Relaxed structures: CuSn with Fe on 2 of 10 Cu sites and Sb on 2 of 10 Sn sites

The cell and atoms relaxed within their starting symmetry. The learned potential PET-MAD chose the sites of any additives.

The crystal (Cu8Fe2Sb2Sn8), relaxed in r2SCAN:
{"group": "C2", "cell": {"a": 16.014, "b": 7.162, "c": 6.527, "beta": 90.36}, "sites": [["Cu", "4c", 0.0504, 0.7519, 0.1498], ["Cu", "4c", 0.1502, 0.2462, 0.9527], ["Cu", "4c", 0.151, 0.7529, 0.4479], ["Cu", "4c", 0.2498, 0.2493, 0.2502], ["Fe", "4c", 0.0497, 0.2488, 0.6497], ["Sb", "4c", 0.098, 0.0877, 0.306], ["Sn", "2a", 0, 0.4152, 0], ["Sn", "2b", 0, 0.5816, 0.5], ["Sn", "4c", 0.1005, 0.9156, 0.7977], ["Sn", "4c", 0.1978, 0.4169, 0.6023], ["Sn", "4c", 0.1998, 0.5823, 0.1007]]}
